Relaxed crystal structures

MoSi2 (P63/mmc), relaxed in r2SCAN+D4:
{"group": "P6_3/mmc", "cell": {"a": 3.617, "c": 8.117}, "sites": [["Mo", "2c", "1/3", "2/3", 0.25], ["Si", "4f", "1/3", "2/3", 0.5792]]}

MoC2 (P63/mmc), relaxed in r2SCAN+D4:
{"group": "P6_3/mmc", "cell": {"a": 2.565, "c": 9.992}, "sites": [["Mo", "2c", "1/3", "2/3", 0.25], ["C", "4f", "1/3", "2/3", 0.491]]}

ZrI2 (P63/mmc), relaxed in r2SCAN+D4:
{"group": "P6_3/mmc", "cell": {"a": 3.812, "c": 15.01}, "sites": [["Zr", "2c", "1/3", "2/3", 0.25], ["I", "4f", "1/3", "2/3", 0.6207]]}
